Relaxed structures from a DFT study of Al(iPr-amd) adsorbed on Al-terminated θ-CuAl2(001)

They can include metastable forms and reference structures, such as a clean host or a free molecule. Learned potentials proposed many of the starting structures, and made any amorphous part.

A slab (Al81C8Cu30H17N2), relaxed in rev-vdW-DF2 with the first 60 atoms held:
138
Lattice="13.5152 0 0 0 13.5152 0 0 0 27.5" pbc="T T F"
Al 2.275 0.068 6
Al 5.474 0.428 6
Al 13.447 2.275 6
Al 3.131 2.635 6
Al 7.681 2.771 6
Al 10.88 3.131 6
Al 5.338 4.978 6
Al 8.537 5.338 6
Al 13.087 5.474 6
Al 2.771 5.834 6
Al 10.744 7.681 6
Al 0.428 8.041 6
Al 4.978 8.177 6
Al 8.177 8.537 6
Al 2.635 10.384 6
Al 5.834 10.744 6
Al 10.384 10.88 6
Al 0.068 11.24 6
Al 8.041 13.087 6
Al 11.24 13.447 6
Cu 0 0 7.218
Cu 9.461 1.352 7.218
Cu 5.406 2.703 7.218
Cu 1.352 4.055 7.218
Cu 10.812 5.406 7.218
Cu 6.758 6.758 7.218
Cu 2.703 8.109 7.218
Cu 12.164 9.461 7.218
Cu 8.109 10.812 7.218
Cu 4.055 12.164 7.218
Al 3.987 0.924 8.435
Al 7.186 1.284 8.435
Al 11.736 1.419 8.435
Al 1.419 1.779 8.435
Al 9.393 3.627 8.435
Al 12.591 3.987 8.435
Al 3.627 4.122 8.435
Al 6.826 4.482 8.435
Al 1.284 6.33 8.435
Al 4.482 6.69 8.435
Al 9.033 6.826 8.435
Al 12.232 7.186 8.435
Al 6.69 9.033 8.435
Al 9.889 9.393 8.435
Al 0.924 9.529 8.435
Al 4.122 9.889 8.435
Al 12.096 11.736 8.435
Al 1.779 12.096 8.435
Al 6.33 12.232 8.435
Al 9.529 12.591 8.435
Cu 0 0 9.653
Cu 9.461 1.352 9.653
Cu 5.406 2.703 9.653
Cu 1.352 4.055 9.653
Cu 10.812 5.406 9.653
Cu 6.758 6.758 9.653
Cu 2.703 8.109 9.653
Cu 12.164 9.461 9.653
Cu 8.109 10.812 9.653
Cu 4.055 12.164 9.653
Al 2.286 0.088 10.801
Al 5.491 0.441 10.793
Al 13.403 2.29 10.786
Al 3.14 2.623 10.8
Al 10.86 3.109 10.842
Al 5.344 4.958 10.841
Al 8.53 5.274 10.778
Al 13.085 5.494 10.815
Al 2.797 5.823 10.812
Al 10.729 7.696 10.817
Al 0.404 8.038 10.816
Al 4.964 8.155 10.811
Al 8.183 8.495 10.804
Al 2.59 10.386 10.805
Al 5.789 10.683 10.782
Al 10.372 10.934 10.841
Al 0.051 11.244 10.839
Al 8.014 13.109 10.763
Al 11.25 13.466 10.835
Al 7.725 2.718 10.896
Cu 0.017 0.013 12.1
Cu 1.351 4.068 12.111
Cu 10.809 5.401 12.117
Cu 6.742 6.694 12.119
Cu 2.679 8.106 12.117
Cu 8.012 10.712 12.078
Cu 4.031 12.151 12.11
Cu 9.523 1.233 12.158
Cu 5.433 2.697 12.15
Cu 12.113 9.537 12.174
Al 6.303 12.353 12.935
Al 1.502 1.778 13.01
Al 12.564 3.908 13.036
Al 7.034 4.416 13.039
Al 11.906 11.914 13.036
Al 3.968 0.923 13.103
Al 3.628 4.144 13.098
Al 1.213 6.351 13.08
Al 4.441 6.636 13.096
Al 9.008 6.775 13.108
Al 12.251 7.207 13.092
Al 6.594 8.949 13.084
Al 9.803 9.28 13.072
Al 0.914 9.568 13.096
Al 4.141 9.864 13.082
Al 1.756 12.049 13.078
Al 9.124 12.453 13.21
Al 7.178 1.351 13.313
Al 11.873 1.399 13.278
Al 9.547 3.567 13.318
Al 9.481 1.208 14.743
C 11.107 12.723 14.934
N 9.591 12.686 15.048
N 11.43 0.68 15.064
H 7.405 10.995 15.277
H 0.506 1.936 15.497
H 0.542 0.169 15.729
H 11.548 10.736 15.658
H 12.924 11.843 15.725
C 11.836 11.776 15.882
H 6.916 12.612 15.873
H 11.911 3.276 15.967
C 7.529 11.723 16.093
C 0.17 1.113 16.152
C 12.162 1.133 16.296
C 8.993 12.099 16.29
H 9.54 11.165 16.507
C 11.7 2.52 16.74
H 10.617 2.544 16.943
H 7.141 11.262 17.015
H 11.642 11.945 16.955
H 11.901 0.432 17.104
H 0.646 1.264 17.133
H 8.534 0.44 17.327
C 9.115 13.031 17.5
H 12.23 2.811 17.659
H 10.151 13.317 17.719
H 8.705 12.543 18.397

A slab (Al81C8Cu30H17N2), relaxed in rev-vdW-DF2 with the first 60 atoms held:
138
Lattice="13.5152 0 0 0 13.5152 0 0 0 27.5" pbc="T T F"
Al 2.275 0.068 6
Al 5.474 0.428 6
Al 13.447 2.275 6
Al 3.131 2.635 6
Al 7.681 2.771 6
Al 10.88 3.131 6
Al 5.338 4.978 6
Al 8.537 5.338 6
Al 13.087 5.474 6
Al 2.771 5.834 6
Al 10.744 7.681 6
Al 0.428 8.041 6
Al 4.978 8.177 6
Al 8.177 8.537 6
Al 2.635 10.384 6
Al 5.834 10.744 6
Al 10.384 10.88 6
Al 0.068 11.24 6
Al 8.041 13.087 6
Al 11.24 13.447 6
Cu 0 0 7.218
Cu 9.461 1.352 7.218
Cu 5.406 2.703 7.218
Cu 1.352 4.055 7.218
Cu 10.812 5.406 7.218
Cu 6.758 6.758 7.218
Cu 2.703 8.109 7.218
Cu 12.164 9.461 7.218
Cu 8.109 10.812 7.218
Cu 4.055 12.164 7.218
Al 3.987 0.924 8.435
Al 7.186 1.284 8.435
Al 11.736 1.419 8.435
Al 1.419 1.779 8.435
Al 9.393 3.627 8.435
Al 12.591 3.987 8.435
Al 3.627 4.122 8.435
Al 6.826 4.482 8.435
Al 1.284 6.33 8.435
Al 4.482 6.69 8.435
Al 9.033 6.826 8.435
Al 12.232 7.186 8.435
Al 6.69 9.033 8.435
Al 9.889 9.393 8.435
Al 0.924 9.529 8.435
Al 4.122 9.889 8.435
Al 12.096 11.736 8.435
Al 1.779 12.096 8.435
Al 6.33 12.232 8.435
Al 9.529 12.591 8.435
Cu 0 0 9.653
Cu 9.461 1.352 9.653
Cu 5.406 2.703 9.653
Cu 1.352 4.055 9.653
Cu 10.812 5.406 9.653
Cu 6.758 6.758 9.653
Cu 2.703 8.109 9.653
Cu 12.164 9.461 9.653
Cu 8.109 10.812 9.653
Cu 4.055 12.164 9.653
Al 2.283 0.094 10.798
Al 5.53 0.41 10.805
Al 13.436 2.279 10.807
Al 3.131 2.622 10.814
Al 7.696 2.792 10.797
Al 10.903 3.12 10.804
Al 5.323 4.983 10.818
Al 8.531 5.326 10.809
Al 13.093 5.487 10.809
Al 2.786 5.83 10.819
Al 10.722 7.692 10.804
Al 0.413 8.021 10.797
Al 4.978 8.191 10.813
Al 8.189 8.533 10.807
Al 2.579 10.402 10.805
Al 5.826 10.719 10.798
Al 0.016 11.258 10.847
Al 8.092 13.07 10.846
Al 10.394 10.924 10.865
Al 11.231 13.404 10.865
Cu 13.512 0.001 12.122
Cu 9.479 1.338 12.124
Cu 5.412 2.701 12.126
Cu 1.362 4.061 12.119
Cu 10.812 5.406 12.117
Cu 6.747 6.751 12.119
Cu 2.698 8.111 12.126
Cu 12.146 9.476 12.125
Cu 8.112 10.811 12.122
Cu 4.055 12.164 12.122
Al 9.852 9.306 13.049
Al 3.94 0.939 13.088
Al 7.172 1.28 13.085
Al 11.771 1.505 13.051
Al 1.456 1.781 13.085
Al 9.368 3.632 13.079
Al 12.6 3.98 13.095
Al 3.642 4.163 13.092
Al 6.886 4.465 13.083
Al 1.222 6.348 13.082
Al 4.467 6.65 13.092
Al 9.024 6.831 13.096
Al 12.256 7.181 13.08
Al 6.653 9.031 13.085
Al 0.938 9.532 13.085
Al 4.169 9.873 13.088
Al 1.798 12.067 13.081
Al 6.312 12.261 13.081
Al 12.557 11.593 13.433
Al 9.071 12.733 13.429
Al 10.817 12.179 15.262
H 10.465 2.101 15.717
H 11.125 8.78 15.712
H 12.999 1.376 15.811
H 8.592 9.539 15.792
C 10.475 2.093 16.819
C 11.102 8.773 16.815
C 12.912 1.391 16.91
C 8.67 9.5 16.891
N 10.488 11.137 16.875
N 11.114 13.246 16.855
H 10.822 7.76 17.141
H 9.456 1.858 17.162
H 10.741 3.104 17.163
H 8.369 8.492 17.215
H 12.119 8.993 17.174
H 0.108 0.655 17.315
C 11.478 1.056 17.333
H 13.202 2.394 17.258
C 10.103 9.812 17.333
H 7.962 10.232 17.307
C 10.786 12.203 17.631
H 11.438 1.061 18.437
H 10.131 9.785 18.437
C 10.761 12.257 19.129
H 11.747 12.548 19.518
H 10.036 13.012 19.469
H 10.486 11.294 19.569

A slab (Al81C8Cu30H17N2), relaxed in rev-vdW-DF2 with the first 60 atoms held:
138
Lattice="13.5152 0 0 0 13.5152 0 0 0 27.5" pbc="T T F"
Al 2.275 0.068 6
Al 5.474 0.428 6
Al 13.447 2.275 6
Al 3.131 2.635 6
Al 7.681 2.771 6
Al 10.88 3.131 6
Al 5.338 4.978 6
Al 8.537 5.338 6
Al 13.087 5.474 6
Al 2.771 5.834 6
Al 10.744 7.681 6
Al 0.428 8.041 6
Al 4.978 8.177 6
Al 8.177 8.537 6
Al 2.635 10.384 6
Al 5.834 10.744 6
Al 10.384 10.88 6
Al 0.068 11.24 6
Al 8.041 13.087 6
Al 11.24 13.447 6
Cu 0 0 7.218
Cu 9.461 1.352 7.218
Cu 5.406 2.703 7.218
Cu 1.352 4.055 7.218
Cu 10.812 5.406 7.218
Cu 6.758 6.758 7.218
Cu 2.703 8.109 7.218
Cu 12.164 9.461 7.218
Cu 8.109 10.812 7.218
Cu 4.055 12.164 7.218
Al 3.987 0.924 8.435
Al 7.186 1.284 8.435
Al 11.736 1.419 8.435
Al 1.419 1.779 8.435
Al 9.393 3.627 8.435
Al 12.591 3.987 8.435
Al 3.627 4.122 8.435
Al 6.826 4.482 8.435
Al 1.284 6.33 8.435
Al 4.482 6.69 8.435
Al 9.033 6.826 8.435
Al 12.232 7.186 8.435
Al 6.69 9.033 8.435
Al 9.889 9.393 8.435
Al 0.924 9.529 8.435
Al 4.122 9.889 8.435
Al 12.096 11.736 8.435
Al 1.779 12.096 8.435
Al 6.33 12.232 8.435
Al 9.529 12.591 8.435
Cu 0 0 9.653
Cu 9.461 1.352 9.653
Cu 5.406 2.703 9.653
Cu 1.352 4.055 9.653
Cu 10.812 5.406 9.653
Cu 6.758 6.758 9.653
Cu 2.703 8.109 9.653
Cu 12.164 9.461 9.653
Cu 8.109 10.812 9.653
Cu 4.055 12.164 9.653
Al 5.458 0.422 10.843
Al 13.467 2.231 10.847
Al 3.106 2.589 10.777
Al 7.668 2.778 10.808
Al 10.924 3.1 10.789
Al 5.321 4.982 10.805
Al 8.518 5.319 10.8
Al 13.098 5.459 10.804
Al 2.787 5.816 10.806
Al 10.718 7.663 10.803
Al 0.439 7.983 10.789
Al 4.998 8.211 10.82
Al 8.199 8.545 10.811
Al 2.628 10.403 10.813
Al 5.841 10.749 10.817
Al 10.428 10.928 10.815
Al 0.1 11.235 10.775
Al 8.023 13.089 10.838
Al 11.243 13.473 10.828
Al 2.219 0.069 10.884
Cu 9.427 1.345 12.101
Cu 5.383 2.692 12.123
Cu 1.359 4.025 12.113
Cu 10.805 5.367 12.109
Cu 6.762 6.777 12.121
Cu 2.74 8.095 12.121
Cu 12.18 9.348 12.081
Cu 8.185 10.861 12.161
Cu 4.03 12.188 12.152
Cu 13.392 13.462 12.165
Al 3.783 1.019 13.045
Al 9.288 3.635 13.023
Al 12.587 3.871 13.005
Al 9.891 9.296 13.038
Al 1.008 9.56 12.995
Al 9.823 12.589 13.024
Al 7.148 1.228 13.091
Al 3.616 4.12 13.09
Al 6.815 4.485 13.1
Al 1.286 6.318 13.097
Al 4.477 6.601 13.069
Al 9.043 6.823 13.098
Al 12.3 7.077 13.064
Al 6.682 9.082 13.084
Al 4.192 9.892 13.095
Al 6.342 12.252 13.113
Al 11.566 1.482 13.277
Al 12.417 11.379 13.265
Al 1.81 12.124 13.268
Al 1.252 1.834 13.366
Al 13.394 13.497 14.763
C 10.917 12.784 14.94
N 11.483 0.664 15.062
N 12.145 11.891 15.091
H 10.764 3.371 15.402
H 12.252 9.051 15.429
H 9.386 11.441 15.674
H 8.906 13.141 15.657
H 10.635 9.673 15.835
C 9.749 12.462 15.868
H 12.435 3.156 15.993
H 0.842 10.442 15.976
C 11.378 2.921 16.198
C 11.684 9.643 16.165
C 11.151 1.417 16.32
C 12.286 11.04 16.317
H 10.073 1.273 16.51
C 0.231 10.93 16.752
H 9.967 12.541 16.947
H 0.675 11.919 16.951
H 11.097 3.404 17.146
H 11.718 9.11 17.128
H 11.743 11.547 17.13
H 13.018 1.089 17.384
C 11.939 0.909 17.533
H 0.301 10.331 17.672
H 11.796 13.353 17.722
H 11.632 1.452 18.44

A slab (Al81C8Cu30H17N2), relaxed in rev-vdW-DF2 with the first 60 atoms held:
138
Lattice="13.5152 0 0 0 13.5152 0 0 0 27.5" pbc="T T F"
Al 2.275 0.068 6
Al 5.474 0.428 6
Al 13.447 2.275 6
Al 3.131 2.635 6
Al 7.681 2.771 6
Al 10.88 3.131 6
Al 5.338 4.978 6
Al 8.537 5.338 6
Al 13.087 5.474 6
Al 2.771 5.834 6
Al 10.744 7.681 6
Al 0.428 8.041 6
Al 4.978 8.177 6
Al 8.177 8.537 6
Al 2.635 10.384 6
Al 5.834 10.744 6
Al 10.384 10.88 6
Al 0.068 11.24 6
Al 8.041 13.087 6
Al 11.24 13.447 6
Cu 0 0 7.218
Cu 9.461 1.352 7.218
Cu 5.406 2.703 7.218
Cu 1.352 4.055 7.218
Cu 10.812 5.406 7.218
Cu 6.758 6.758 7.218
Cu 2.703 8.109 7.218
Cu 12.164 9.461 7.218
Cu 8.109 10.812 7.218
Cu 4.055 12.164 7.218
Al 3.987 0.924 8.435
Al 7.186 1.284 8.435
Al 11.736 1.419 8.435
Al 1.419 1.779 8.435
Al 9.393 3.627 8.435
Al 12.591 3.987 8.435
Al 3.627 4.122 8.435
Al 6.826 4.482 8.435
Al 1.284 6.33 8.435
Al 4.482 6.69 8.435
Al 9.033 6.826 8.435
Al 12.232 7.186 8.435
Al 6.69 9.033 8.435
Al 9.889 9.393 8.435
Al 0.924 9.529 8.435
Al 4.122 9.889 8.435
Al 12.096 11.736 8.435
Al 1.779 12.096 8.435
Al 6.33 12.232 8.435
Al 9.529 12.591 8.435
Cu 0 0 9.653
Cu 9.461 1.352 9.653
Cu 5.406 2.703 9.653
Cu 1.352 4.055 9.653
Cu 10.812 5.406 9.653
Cu 6.758 6.758 9.653
Cu 2.703 8.109 9.653
Cu 12.164 9.461 9.653
Cu 8.109 10.812 9.653
Cu 4.055 12.164 9.653
Al 2.284 0.097 10.812
Al 5.484 0.431 10.804
Al 13.461 2.264 10.812
Al 3.149 2.643 10.843
Al 7.674 2.787 10.812
Al 10.93 3.092 10.786
Al 8.521 5.312 10.77
Al 13.128 5.482 10.804
Al 2.821 5.83 10.779
Al 10.687 7.669 10.831
Al 0.417 8.027 10.813
Al 8.161 8.545 10.824
Al 2.617 10.382 10.819
Al 5.818 10.699 10.784
Al 10.384 10.862 10.845
Al 0.072 11.217 10.814
Al 8.018 13.095 10.807
Al 11.237 13.404 10.805
Al 5.37 5.022 10.873
Al 4.997 8.151 10.867
Cu 9.462 1.324 12.113
Cu 5.411 2.726 12.148
Cu 1.405 4.041 12.119
Cu 10.904 5.33 12.086
Cu 6.866 6.814 12.144
Cu 2.709 8.112 12.124
Cu 8.116 10.835 12.094
Cu 4.03 12.166 12.107
Cu 0.001 13.498 12.116
Cu 12.081 9.412 12.173
Al 9.323 3.578 12.992
Al 3.692 4.335 13.034
Al 12.357 7.11 13.049
Al 9.704 9.158 13.032
Al 6.308 12.268 13.042
Al 3.964 0.926 13.1
Al 7.166 1.227 13.096
Al 11.749 1.435 13.085
Al 1.474 1.743 13.095
Al 12.66 3.89 13.081
Al 1.339 6.305 13.117
Al 0.893 9.545 13.095
Al 4.19 9.876 13.065
Al 12.071 11.726 13.102
Al 1.749 12.025 13.077
Al 9.59 12.564 13.08
Al 6.787 4.471 13.246
Al 6.712 9.187 13.221
Al 9.127 6.35 13.267
Al 4.516 6.852 13.362
Al 6.832 6.826 14.715
C 8.865 8.395 14.938
N 7.412 8.754 14.996
N 8.852 6.874 15.089
H 11.071 5.144 15.521
H 7.393 11.423 15.487
H 10.834 8.808 15.738
H 9.774 10.219 15.657
H 5.709 9.504 15.834
H 11.492 6.819 15.945
C 9.796 9.142 15.886
H 8.726 4.225 15.966
C 6.765 9.439 16.164
C 10.894 5.949 16.253
C 9.401 6.267 16.344
C 7.226 10.877 16.429
C 8.633 5.006 16.737
H 7.558 5.205 16.878
H 9.556 9.029 16.956
H 8.151 10.924 17.019
H 6.446 11.411 16.992
H 11.272 5.609 17.23
H 9.25 7.002 17.151
H 6.351 7.601 17.275
C 6.767 8.609 17.451
H 9.035 4.607 17.681
H 7.773 8.497 17.88
H 6.134 9.096 18.208
